Relaxed structures from a DFT study of an O vacancy near the interface of amorphous Al2O3 on bixbyite In2O3(001)

They can include metastable forms and reference structures, such as a clean host or a free molecule. Learned potentials proposed many of the starting structures, and made any amorphous part.

A periodic cell (Al88In96O275, charge +1, net moment 1 μB), relaxed in HSE06:
459
Lattice="10.1571 10.1571 0 -10.1571 10.1571 0 0 0 26.5713" pbc="T T T"
O -8.602 11.264 0.048
O 1.894 4.377 0.107
O -3.661 14.186 0.142
O -3.703 4.019 0.187
O 3.82 9.566 0.271
O 1.936 14.661 0.261
O -6.285 9.489 0.352
In 2.687 7.795 0.883
In 0.11 4.91 1.042
In -7.483 7.786 0.961
In -2.312 2.678 1.142
In -2.533 7.766 1.149
In 0.206 9.868 1.097
In -2.284 12.859 1.133
In 0.079 15.123 1.098
In 0.194 19.959 1.106
In 2.703 2.785 1.229
In 5.323 5.436 1.236
In 7.596 7.731 1.162
In -4.877 10.736 1.248
In -4.784 5.466 1.288
In 5.293 10.711 1.27
In 2.722 13.032 1.304
O -0.867 1.228 2.111
O 1.201 6.427 2.075
O -3.83 9.108 2.126
O 6.289 9.079 2.135
O -0.84 11.416 2.11
O -5.978 14.205 2.224
O 1.203 16.592 2.159
O -6.139 6.814 2.337
O 3.992 6.813 2.285
O 4.212 14.237 2.273
O -8.445 9.156 2.435
O 1.726 9.169 2.369
O -1.418 4.134 2.471
O -3.34 6.365 2.529
O -1.068 8.676 2.458
O -6.495 11.505 2.549
O 3.651 11.511 2.527
O -1.412 14.296 2.491
O -3.39 16.481 2.528
O -1.098 18.805 2.492
O 1.356 3.652 2.646
O -3.664 11.901 2.623
O 6.481 11.878 2.643
O 1.371 13.824 2.716
In 2.651 5.254 3.298
In -2.338 10.298 3.333
In 7.821 10.275 3.347
In 2.663 15.438 3.355
In 0.492 7.744 3.62
In -0.181 2.679 3.678
In -4.626 7.783 3.679
In 5.509 7.752 3.674
In -0.181 12.849 3.707
In 0.48 17.917 3.673
In -5.25 12.847 3.765
In 4.919 12.846 3.784
In -7.492 10.318 4
In 2.66 10.316 3.986
In -2.354 5.229 4.061
In -2.373 15.385 4.07
O 3.997 8.73 4.744
O 1.348 1.714 4.826
O 1.728 6.366 4.85
O -1.042 6.815 4.792
O -6.149 8.734 4.765
O 1.353 11.861 4.831
O -3.72 13.84 4.829
O 6.449 13.848 4.829
O -1.055 16.964 4.812
O 3.651 4.146 4.899
O -3.363 9.199 4.852
O 6.78 9.186 4.854
O -1.411 11.44 4.868
O 8.745 11.437 4.872
O 3.661 14.301 4.924
O 1.727 16.531 4.902
O -3.83 6.444 5.23
O 6.314 6.441 5.237
O -8.902 9.123 5.218
O 1.248 9.114 5.174
O -0.946 4.039 5.252
O -6.061 11.499 5.277
O 4.095 11.492 5.263
O -0.958 14.199 5.269
In 0.154 0.507 6.229
In -2.377 2.704 6.235
In 2.683 2.713 6.228
In 0.159 5.593 6.218
In -7.485 7.792 6.234
In -2.397 7.784 6.21
In 2.668 7.784 6.206
In 7.751 7.784 6.218
In -4.93 9.976 6.215
In 5.226 9.972 6.21
In 0.157 10.653 6.22
In -2.385 12.859 6.239
In 2.688 12.866 6.236
In -4.943 15.06 6.244
In 0.152 15.749 6.241
In 5.227 15.069 6.251
O 1.269 4.059 7.206
O -6.059 6.448 7.202
O 4.089 6.445 7.191
O -0.97 9.124 7.17
O -3.817 11.523 7.182
O 6.339 11.525 7.176
O 1.271 14.21 7.207
O -0.978 19.286 7.174
O -1.422 6.366 7.549
O 3.639 9.209 7.533
O -1.038 1.737 7.641
O -3.355 4.131 7.559
O 1.334 6.824 7.627
O -3.746 8.758 7.617
O 6.404 8.76 7.62
O -6.512 9.215 7.55
O -8.441 11.449 7.584
O 1.717 11.441 7.578
O -1.037 11.884 7.634
O -3.364 14.288 7.559
O -1.428 16.527 7.558
O -6.133 13.828 7.67
O 4.03 13.829 7.675
O 1.334 16.979 7.655
In 2.68 5.251 8.434
In -2.401 10.327 8.402
In 7.753 10.332 8.401
In 2.685 15.407 8.44
In 4.86 7.798 8.748
In 0.5 2.713 8.768
In -5.291 7.802 8.756
In -0.206 7.788 8.758
In -4.587 12.868 8.778
In 0.498 12.863 8.763
In 5.576 12.869 8.78
In -0.21 17.951 8.766
In -2.382 5.252 9.095
In -7.482 10.333 9.111
In 2.678 10.326 9.104
In -2.391 15.41 9.096
O -3.74 6.829 9.834
O 6.411 6.83 9.832
O -1.036 3.673 9.879
O 1.33 8.76 9.881
O -1.432 9.213 9.926
O 8.723 9.222 9.928
O -3.365 11.449 9.932
O 6.796 11.455 9.934
O -6.14 11.896 9.935
O 4.018 11.894 9.928
O -1.043 13.827 9.864
O 1.327 18.928 9.891
O 1.711 4.136 9.985
O 3.634 6.391 9.958
O 1.709 14.288 9.979
O 3.638 16.552 9.963
O -3.782 4.075 10.303
O -0.958 6.438 10.326
O -6.074 9.16 10.315
O 4.085 9.159 10.308
O 1.255 11.523 10.348
O -3.791 14.228 10.302
O -0.967 16.598 10.328
O 1.253 1.374 10.356
In -2.368 2.726 11.284
In 0.147 4.888 11.312
In -4.906 5.615 11.281
In 5.248 5.613 11.278
In -7.475 7.83 11.301
In -2.431 7.792 11.275
In 2.683 7.825 11.298
In 7.722 7.804 11.272
In 0.12 9.999 11.294
In -4.96 10.692 11.32
In 5.198 10.699 11.317
In 2.68 12.846 11.341
In -2.375 12.873 11.275
In 0.138 15.043 11.298
In 0.116 20.168 11.302
In 2.68 2.692 11.351
O -3.867 9.139 12.216
O 6.29 9.153 12.222
O -6.022 14.202 12.178
O 4.133 14.206 12.166
O 1.236 16.592 12.344
O -0.979 1.384 12.385
O 1.243 6.431 12.356
O -0.982 11.527 12.368
O -3.355 6.369 12.607
O -1.061 8.769 12.628
O 1.678 9.194 12.649
O -3.737 11.964 12.625
O 6.42 11.985 12.622
O -1.403 14.278 12.627
O -3.357 16.532 12.594
O -1.067 18.943 12.627
O -1.39 4.129 12.655
O -6.132 6.879 12.683
O 4.03 6.883 12.68
O -8.481 9.2 12.659
O 1.356 13.812 12.744
O 1.371 3.66 12.768
O -6.541 11.474 12.85
O 3.625 11.474 12.839
In 2.753 5.277 13.4
In -2.482 10.283 13.416
In 7.671 10.304 13.429
In 2.732 15.433 13.383
In 0.387 7.747 13.788
In -5.232 12.886 13.847
In 4.926 12.909 13.842
In 0.387 17.916 13.777
In -0.157 2.739 13.93
In -4.646 7.749 13.925
In 5.525 7.747 13.917
In -0.165 12.883 13.903
In -2.284 15.464 14.14
In -2.276 5.313 14.164
In -7.605 10.225 14.285
In 2.564 10.22 14.262
O 3.918 4.308 14.835
O 3.824 14.412 14.812
O -1.234 17.137 14.846
O -1.233 6.979 14.881
O -3.179 8.955 14.863
O 6.984 8.958 14.867
O -6.003 9.056 14.982
O 4.176 9.066 14.978
O 1.057 1.413 15.096
O -3.421 3.588 15.099
O 1.059 11.556 15.067
O -3.442 13.707 15.057
O 6.139 6.149 15.246
O -1.484 11.268 15.19
O 8.676 11.279 15.21
O -4.373 11.396 15.211
O 5.816 11.435 15.183
O -4.038 6.155 15.26
O 2.143 6.261 15.255
O -0.821 14.309 15.318
O 2.126 16.424 15.254
O -0.788 4.16 15.371
O 1.117 8.894 15.419
O 1.092 19.051 15.436
Al -2.911 12.142 15.777
Al 7.266 12.173 15.803
Al -2.177 8.065 15.939
Al 8 8.057 15.923
Al 4.791 10.331 16.049
Al -0.025 0.163 16.096
Al -5.4 10.295 16.092
Al -0.018 10.318 16.076
Al -4.183 14.862 16.199
Al -4.135 4.745 16.26
Al 3.097 4.945 16.301
O -6.829 11.319 16.285
O 3.345 11.326 16.253
Al 3.04 15.071 16.282
O 1.587 14.009 16.419
O 1.651 3.877 16.451
Al 1.727 7.315 16.653
Al 1.908 12.233 16.712
Al 0.034 14.912 16.712
Al 1.64 17.435 16.665
Al 1.907 2.083 16.758
Al 0.099 4.766 16.752
O -1.019 9.041 16.9
O -1.034 19.2 16.913
O 4.63 14.24 17.127
O 0.19 6.497 17.228
O -5.53 14.219 17.158
O 0.079 16.641 17.2
O 7.047 7.61 17.341
O -2.699 4.886 17.413
O -3.111 7.611 17.36
O -2.734 15.001 17.354
O 0.623 1.053 17.543
O 5.645 9.98 17.526
O 0.625 11.225 17.52
O -2.858 12.191 17.547
O 3.047 6.222 17.595
O -4.613 9.882 17.589
O 7.333 12.239 17.579
O 2.819 16.248 17.644
O 1.466 8.542 17.98
O 1.422 18.617 18.031
Al -0.279 8.124 18.322
O -0.417 14.076 18.305
Al -0.347 18.244 18.343
Al -2.144 3.501 18.431
O -0.368 3.952 18.373
Al -2.581 6.335 18.4
Al -2.186 13.621 18.388
Al -2.704 16.431 18.369
O 2.414 2.763 18.522
Al 5.88 8.417 18.46
O 2.445 12.91 18.465
Al -4.329 8.289 18.576
Al -6.022 13.347 18.596
Al 4.166 13.33 18.559
Al -3.663 10.961 18.703
Al 6.532 11.006 18.735
O 4.202 8.201 18.94
O -6.033 7.949 18.977
O 5.936 6.457 19.215
Al 3.827 6.389 19.284
Al -7.581 8.664 19.341
Al 2.595 8.736 19.294
Al -9.414 10.804 19.274
Al 0.739 10.857 19.259
Al 1.082 13.729 19.33
O -3.942 6.59 19.424
O -1.259 6.955 19.436
O -5.151 11.954 19.387
O 5.002 11.953 19.417
Al 3.322 16.333 19.395
O -1.399 17.069 19.426
Al 1.081 3.53 19.465
O -3.352 9.401 19.586
O 6.83 9.397 19.571
O -0.421 9.516 19.593
O -0.441 19.638 19.616
O -3.226 3.878 19.747
O 4.187 4.546 19.706
O -3.258 14.046 19.701
O 4.285 14.695 19.658
O -7.709 10.365 19.753
O 2.421 10.413 19.799
O -2.445 11.589 20.041
O 2.214 7.238 20.119
O 7.687 11.571 20.099
O 0.253 2.115 20.187
O 0.285 12.343 20.159
O 1.879 15.008 20.245
O 2.094 17.446 20.313
O 1.798 4.678 20.611
Al -4.236 5.278 20.581
Al -1.932 9.829 20.632
Al -4.259 15.411 20.603
Al 8.225 9.803 20.668
Al -6.231 11.106 20.761
Al 3.897 11.147 20.817
Al -3.701 12.697 20.904
Al 6.464 12.694 20.96
O -5.891 6.218 21.222
O 4.395 6.326 21.172
Al -1.663 6.794 21.225
Al -1.612 16.91 21.241
Al 1.552 6.271 21.406
Al 3.67 14.385 21.418
Al 3.6 4.145 21.465
Al -0.926 12.414 21.537
O -7.093 12.525 21.464
O 3.075 12.616 21.541
Al -0.913 2.218 21.595
O -2.887 5.672 21.742
O -4.629 11.347 21.733
O -2.89 15.825 21.69
Al 1.654 16.297 21.65
O 7.88 8.339 21.796
O -2.292 8.382 21.789
O -6.401 9.442 21.771
O 3.701 9.451 21.796
O 5.481 11.355 21.796
O -4.743 14.064 21.777
O 5.433 14.083 21.8
O -0.149 6.15 21.95
O -0.974 10.68 21.995
O -0.124 16.237 21.981
O -2.405 2.941 22.137
O 9.129 10.65 22.051
O -2.426 13.097 22.094
Al -6.175 7.677 22.191
Al 4.018 7.686 22.191
O 0.178 3.333 22.525
O 0.131 13.496 22.524
O 2.466 14.819 22.684
Al 1.847 2.689 22.834
O 2.389 7.207 22.75
Al 1.82 13.001 22.826
O -8.688 10.999 22.869
O 2.394 17.496 22.879
O 2.769 4.327 23.041
Al -3.222 4.256 23.069
O 1.517 11.069 23.061
Al -3.259 14.374 23.081
Al -7.231 10.075 23.197
Al -0.191 4.924 23.321
Al -3.238 8.326 23.336
Al 6.948 8.271 23.349
Al 2.861 9.959 23.264
Al -0.014 0.017 23.412
Al -0.018 10.233 23.39
Al -0.216 15.089 23.394
O -4.936 7.706 23.489
O 5.23 7.732 23.486
Al -4.467 11.35 23.477
Al 5.664 11.276 23.539
O 0.204 8.563 23.919
O -3.278 10.039 23.99
O 6.869 9.988 24.013
O 0.099 18.677 23.973
O -1.706 4.726 24.126
O -6.082 11.045 24.109
O -1.749 14.819 24.148
O -4.018 5.361 24.22
O 4.026 10.859 24.226
O 6.078 12.838 24.179
O -4.036 12.891 24.169
O -4.057 15.534 24.178
O -2.187 7.449 24.423
O -2.21 17.513 24.444
O 0.968 5.732 24.456
Al 1.735 7.458 24.457
O 1.648 2.851 24.621
O 1.676 13.294 24.603
O 0.849 16.001 24.553
Al 1.743 17.848 24.564
O -7.693 9.345 24.683
O -0.685 0.98 24.807
O -0.685 11.217 24.761
Al 2.369 4.527 24.938
Al -5.325 6.367 24.907
Al 4.845 6.396 24.91
Al -2.625 5.862 25.228
Al 2.312 15.025 25.15
O 4.092 14.784 25.279
Al -2.675 15.937 25.266
O 3.24 7.07 25.39
Al -0.694 7.854 25.398
Al -2.249 10.54 25.377
Al 7.901 10.464 25.405
Al -0.718 17.905 25.421
O 4.123 4.665 25.457
O 3.134 16.987 25.477
Al 0.42 2.154 25.649
Al 0.452 12.421 25.554
Al -4.881 13.46 25.599
Al 5.288 13.519 25.573
Al -6.956 10.633 25.754
Al 3.264 10.889 25.867
O 0.95 8.085 26.2
O -4.107 6.744 26.29
O 6.049 6.737 26.297
O 8.592 9.112 26.34
O -1.505 9.202 26.318
O 0.866 18.205 26.349
O -5.951 12.175 26.415
O -0.632 3.188 26.55
O -1.327 6.392 26.505
O -3.215 11.345 26.534
O 1.579 11.32 26.478
O 6.924 11.3 26.544
O 4.223 12.289 26.458
O -0.566 13.376 26.567
O -1.367 16.474 26.552

A periodic cell (Al88In96O275), relaxed in HSE06:
459
Lattice="10.1571 10.1571 0 -10.1571 10.1571 0 0 0 26.5713" pbc="T T T"
O -0.576 13.403 -0.002
O -3.699 4.02 0.174
O 1.938 4.475 0.216
O -3.727 14.167 0.162
O 3.846 9.541 0.303
O 1.944 14.684 0.269
O -6.283 9.509 0.355
In 2.7 7.801 0.931
In -7.476 7.799 0.954
In -2.288 2.696 1.124
In 0.095 4.951 1.071
In -2.532 7.775 1.137
In 7.609 7.768 1.15
In 0.217 9.859 1.077
In -2.293 12.863 1.116
In 0.082 15.131 1.097
In 0.209 20.001 1.081
In 2.711 2.801 1.238
In 5.292 10.74 1.249
In -4.864 10.75 1.242
In -4.792 5.463 1.275
In 5.357 5.456 1.274
In 2.71 13 1.27
O -0.848 1.251 2.103
O 1.202 6.447 2.114
O -3.834 9.112 2.126
O 6.302 9.104 2.13
O -0.841 11.416 2.1
O -5.97 14.222 2.237
O 1.198 16.609 2.153
O -6.143 6.819 2.33
O 4.012 6.818 2.328
O 4.201 14.233 2.254
O -8.442 9.185 2.419
O 1.726 9.183 2.402
O -1.416 4.144 2.478
O -3.347 6.367 2.524
O -1.071 8.682 2.465
O -6.492 11.516 2.549
O 3.661 11.519 2.543
O -1.422 14.302 2.484
O -3.359 16.515 2.533
O -1.086 18.834 2.48
O -3.661 11.907 2.626
O 6.494 11.898 2.629
O 1.368 3.652 2.671
O 1.368 13.822 2.702
In 2.652 5.262 3.311
In -2.331 10.299 3.324
In 7.823 10.294 3.332
In 2.658 15.433 3.333
In 0.489 7.768 3.638
In -0.178 2.688 3.683
In -4.626 7.787 3.668
In 5.522 7.778 3.677
In -0.182 12.847 3.689
In 0.481 17.934 3.659
In -5.245 12.855 3.765
In 4.917 12.853 3.771
In -7.489 10.327 3.995
In 2.665 10.327 3.992
In -2.36 5.239 4.06
In -2.364 15.395 4.069
O 1.35 1.716 4.833
O -1.045 6.822 4.798
O -6.147 8.74 4.759
O 4.006 8.742 4.759
O 1.35 11.871 4.835
O -3.717 13.851 4.829
O 6.446 13.853 4.827
O -1.048 16.977 4.809
O 3.656 4.151 4.909
O 1.729 6.373 4.869
O -3.362 9.205 4.851
O 6.79 9.202 4.855
O -1.411 11.445 4.866
O 8.747 11.445 4.868
O 3.66 14.309 4.917
O 1.73 16.535 4.889
O -3.834 6.452 5.23
O 6.321 6.45 5.238
O -8.9 9.127 5.21
O 1.254 9.123 5.197
O -0.95 4.047 5.256
O -6.057 11.505 5.277
O 4.099 11.505 5.274
O -0.953 14.204 5.263
In 0.155 0.51 6.224
In -2.379 2.71 6.231
In 2.686 2.718 6.229
In 0.159 5.599 6.221
In -7.483 7.793 6.222
In -2.399 7.792 6.208
In 2.671 7.791 6.214
In 7.755 7.792 6.215
In -4.927 9.979 6.21
In 5.227 9.98 6.212
In 0.156 10.663 6.222
In -2.381 12.865 6.233
In 2.687 12.874 6.231
In -4.939 15.069 6.244
In 5.223 15.073 6.244
In 0.158 15.756 6.23
O 1.269 4.062 7.205
O -6.059 6.452 7.199
O 4.093 6.451 7.196
O -0.973 9.132 7.173
O -3.815 11.529 7.181
O 6.342 11.53 7.18
O 1.27 14.218 7.208
O -0.974 19.29 7.175
O -6.512 9.217 7.545
O 3.641 9.215 7.543
O -1.038 1.739 7.637
O -3.359 4.135 7.556
O -1.425 6.373 7.551
O 1.335 6.829 7.638
O -3.748 8.763 7.618
O 6.407 8.765 7.621
O 1.717 11.45 7.584
O -8.44 11.452 7.584
O -1.038 11.893 7.636
O -3.361 14.292 7.558
O -1.425 16.531 7.556
O 1.336 16.985 7.648
O -6.131 13.834 7.674
O 4.028 13.834 7.675
In 2.68 5.255 8.434
In -2.402 10.334 8.401
In 7.755 10.336 8.402
In 2.683 15.411 8.437
In 0.499 2.715 8.764
In -5.293 7.805 8.752
In -0.208 7.794 8.759
In 4.861 7.804 8.751
In -4.586 12.871 8.777
In 0.499 12.869 8.765
In 5.572 12.871 8.777
In -0.209 17.952 8.763
In -2.387 5.256 9.091
In -7.481 10.332 9.108
In 2.676 10.331 9.108
In -2.388 15.412 9.093
O -3.744 6.832 9.833
O 6.411 6.832 9.832
O -1.043 3.673 9.869
O 1.327 8.766 9.887
O -1.434 9.22 9.926
O 8.722 9.221 9.927
O -3.366 11.453 9.935
O 6.791 11.453 9.936
O -6.14 11.896 9.93
O 4.017 11.896 9.93
O -1.042 13.829 9.868
O 1.327 18.926 9.888
O 1.708 4.137 9.979
O 3.632 6.397 9.959
O 1.71 14.292 9.981
O 3.635 16.553 9.961
O -3.788 4.076 10.299
O -0.965 6.442 10.324
O -6.074 9.162 10.314
O 4.083 9.161 10.313
O -3.788 14.232 10.3
O -0.966 16.599 10.328
O 1.251 1.372 10.353
O 1.253 11.527 10.353
In -2.378 2.722 11.281
In 2.679 2.692 11.344
In 0.137 4.887 11.302
In -4.911 5.613 11.278
In 5.245 5.614 11.276
In -7.476 7.829 11.301
In -2.434 7.8 11.273
In 2.681 7.829 11.302
In 7.721 7.801 11.273
In 0.117 10.006 11.3
In -4.963 10.697 11.323
In 5.194 10.698 11.323
In 2.68 12.848 11.346
In -2.377 12.878 11.28
In 0.138 15.044 11.302
In 0.117 20.165 11.301
O -3.868 9.147 12.221
O 6.288 9.147 12.222
O -6.025 14.204 12.165
O 4.134 14.203 12.168
O 1.234 6.434 12.35
O 1.235 16.59 12.349
O -0.987 1.377 12.376
O -0.986 11.533 12.374
O -1.407 4.127 12.634
O -3.36 6.374 12.598
O -1.065 8.778 12.626
O -3.74 11.975 12.631
O 6.416 11.975 12.632
O -1.405 14.283 12.633
O -3.361 16.531 12.596
O -1.067 18.937 12.626
O 1.352 3.656 12.744
O -6.131 6.878 12.68
O 4.025 6.879 12.679
O -8.482 9.196 12.655
O 1.676 9.196 12.657
O 1.354 13.812 12.746
O -6.538 11.468 12.84
O 3.62 11.468 12.842
In 2.735 5.275 13.384
In -2.487 10.29 13.428
In 7.669 10.291 13.43
In 2.737 15.431 13.387
In 0.385 7.754 13.788
In 0.383 17.91 13.783
In -0.166 2.73 13.912
In -4.639 7.743 13.925
In 5.517 7.745 13.924
In -5.241 12.888 13.856
In -0.164 12.885 13.912
In 4.918 12.886 13.86
In -2.291 5.309 14.148
In -2.29 15.467 14.143
In -7.595 10.215 14.278
In 2.563 10.215 14.281
O 3.816 4.241 14.808
O 3.822 14.398 14.813
O -1.244 6.983 14.854
O -3.174 8.951 14.872
O 6.983 8.951 14.873
O -1.244 17.139 14.852
O -5.99 9.046 14.977
O 4.167 9.045 14.981
O 1.052 1.4 15.069
O -3.442 3.561 15.092
O 1.054 11.557 15.073
O -3.443 13.723 15.084
O -4.046 6.134 15.245
O 6.114 6.139 15.244
O -1.485 11.274 15.199
O 8.67 11.274 15.204
O -4.36 11.399 15.206
O 5.796 11.395 15.21
O -0.818 4.16 15.324
O 2.145 6.27 15.254
O -0.819 14.313 15.324
O 2.144 16.422 15.253
O 1.102 8.892 15.433
O 1.101 19.048 15.428
Al 7.247 12.148 15.799
Al -2.908 12.154 15.788
Al -2.159 8.064 15.944
Al 7.996 8.06 15.943
Al -0.021 0.16 16.085
Al -5.379 10.285 16.083
Al -0.019 10.321 16.088
Al 4.776 10.284 16.089
O -6.822 11.304 16.245
O 3.334 11.303 16.249
Al -4.134 14.89 16.25
Al -4.139 4.729 16.254
Al 3.05 4.916 16.283
Al 3.051 15.067 16.288
O 1.595 3.853 16.416
O 1.595 14.007 16.417
Al 1.912 2.073 16.717
Al 0.048 4.758 16.717
Al 1.668 7.279 16.672
Al 1.915 12.231 16.724
Al 0.049 14.914 16.715
Al 1.664 17.434 16.665
O -1.019 9.05 16.916
O -1.019 19.202 16.914
O -5.53 14.241 17.118
O 4.626 14.233 17.128
O 0.105 6.488 17.191
O 0.102 16.645 17.188
O -2.707 4.867 17.398
O -3.095 7.597 17.357
O 7.06 7.598 17.359
O -2.702 15.025 17.393
O 0.636 1.055 17.523
O 0.638 11.216 17.529
O 2.853 6.107 17.642
O -4.587 9.887 17.582
O 5.563 9.892 17.593
O -2.856 12.209 17.557
O 7.295 12.204 17.57
O 2.843 16.26 17.641
O 1.46 8.481 18.029
O 1.458 18.635 18.019
O -0.404 3.921 18.311
O -0.397 14.082 18.312
Al -2.172 3.467 18.416
Al -2.57 6.314 18.4
Al -0.298 8.13 18.355
Al -2.163 13.623 18.411
Al -2.572 16.469 18.399
Al -0.298 18.28 18.353
O 2.446 2.756 18.459
O 2.452 12.916 18.467
Al -4.304 8.288 18.576
Al 5.85 8.29 18.579
Al -5.993 13.344 18.555
Al 4.172 13.34 18.576
Al -3.65 10.963 18.716
Al 6.493 10.964 18.736
O -6.016 7.98 18.973
O 4.139 7.988 18.985
Al 1.087 3.564 19.343
Al -7.56 8.696 19.345
Al -9.398 10.843 19.263
Al 0.758 10.853 19.271
Al 1.098 13.736 19.347
Al 3.378 6.215 19.394
O -3.947 6.585 19.402
O 6.203 6.581 19.396
O -1.259 6.946 19.445
Al 2.591 8.697 19.365
O -5.15 11.957 19.375
O 5.011 11.964 19.42
Al 3.356 16.365 19.395
O -1.26 17.097 19.446
O -3.339 9.401 19.595
O 6.816 9.396 19.601
O -0.421 9.53 19.601
O -0.42 19.679 19.6
O -3.229 3.891 19.733
O 4.283 4.547 19.655
O -3.222 14.056 19.725
O 4.288 14.716 19.658
O -7.699 10.401 19.76
O 2.444 10.402 19.789
O -2.443 11.593 20.045
O 7.707 11.587 20.069
O 0.289 2.17 20.154
O 0.298 12.345 20.161
O 1.874 4.841 20.259
O 2.113 7.294 20.302
O 1.887 15.024 20.252
O 2.111 17.471 20.304
Al -4.219 5.3 20.593
Al -4.219 15.461 20.598
Al -1.917 9.831 20.653
Al 8.238 9.817 20.656
Al -6.219 11.156 20.768
Al 3.89 11.139 20.857
Al -3.665 12.719 20.921
Al 6.453 12.705 20.931
O 4.296 6.247 21.203
O -5.874 6.258 21.213
Al -1.596 6.776 21.249
Al -1.588 16.926 21.251
Al 3.684 4.217 21.411
Al 3.675 14.401 21.415
Al -0.932 2.247 21.538
O -7.059 12.61 21.494
O 3.086 12.645 21.52
Al 1.659 6.125 21.627
Al -0.891 12.423 21.557
Al 1.673 16.318 21.644
O -2.856 5.674 21.736
O -4.619 11.38 21.736
O -2.85 15.826 21.737
O -2.255 8.37 21.793
O 7.906 8.357 21.796
O -6.406 9.492 21.777
O 3.709 9.48 21.824
O 5.503 11.371 21.776
O -4.71 14.094 21.788
O 5.435 14.103 21.794
O -0.109 6.103 21.989
O -0.963 10.694 22.01
O 9.168 10.678 22.016
O -0.098 16.265 21.997
O -2.425 2.932 22.118
O -2.395 13.101 22.111
Al -6.161 7.715 22.194
Al 3.992 7.704 22.188
O 0.125 3.369 22.478
O 0.154 13.532 22.509
O 2.484 4.624 22.69
O 2.487 14.84 22.693
Al 1.802 2.824 22.777
Al 1.835 13.004 22.829
O 2.427 7.259 22.865
O -8.665 11.108 22.92
O 2.409 17.516 22.869
O 1.534 11.125 23.017
Al -3.225 4.239 23.08
Al -3.21 14.399 23.087
Al -7.215 10.153 23.201
Al -3.202 8.308 23.338
Al 6.954 8.297 23.337
Al 0.006 0.077 23.398
Al -0.198 4.941 23.386
Al 2.872 9.972 23.36
Al 0.023 10.263 23.403
Al -0.178 15.11 23.401
O -4.92 7.733 23.485
O 5.245 7.718 23.468
Al 5.698 11.321 23.515
Al -4.425 11.357 23.482
O 0.16 8.599 23.944
O -3.25 10.033 23.984
O 6.898 10.017 23.992
O 0.122 18.736 23.965
O -6.045 11.083 24.122
O -1.723 4.683 24.159
O -4.021 5.386 24.195
O 4.087 10.972 24.19
O -4 12.9 24.172
O 6.119 12.878 24.177
O -1.709 14.849 24.164
O -4.022 15.538 24.2
O -2.174 7.406 24.425
O -2.194 17.555 24.442
Al 1.844 7.8 24.516
Al 1.767 17.878 24.547
O 1.636 3.101 24.567
O 0.869 5.845 24.552
O 1.653 13.337 24.606
O 0.867 16.049 24.563
O -7.658 9.37 24.663
O -0.666 1.049 24.783
O -0.665 11.233 24.783
Al -5.315 6.375 24.899
Al 4.84 6.387 24.891
Al 2.283 4.791 25.084
Al -2.636 5.837 25.24
Al 2.323 15.046 25.157
O 4.071 4.636 25.256
O 4.103 14.783 25.303
Al -2.647 15.984 25.253
Al -0.656 7.791 25.381
Al -2.22 10.514 25.379
Al 7.926 10.508 25.382
Al -0.693 17.947 25.406
O 3.204 6.964 25.476
O 3.149 17.004 25.468
Al 0.459 2.244 25.583
Al 0.459 12.441 25.573
Al -4.912 13.48 25.556
Al 5.275 13.484 25.582
Al -6.928 10.655 25.75
Al 3.236 10.78 25.802
O -4.107 6.743 26.291
O 6.045 6.735 26.298
O 0.953 8.165 26.268
O -1.508 9.158 26.305
O 8.619 9.158 26.324
O 0.887 18.252 26.34
O -5.945 12.198 26.42
O 4.216 12.239 26.449
O -1.329 6.372 26.531
O -8.57 11.337 26.543
O -3.191 11.319 26.537
O 6.948 11.328 26.53
O 1.589 11.367 26.53
O -1.355 16.515 26.549
O -0.581 3.222 26.559
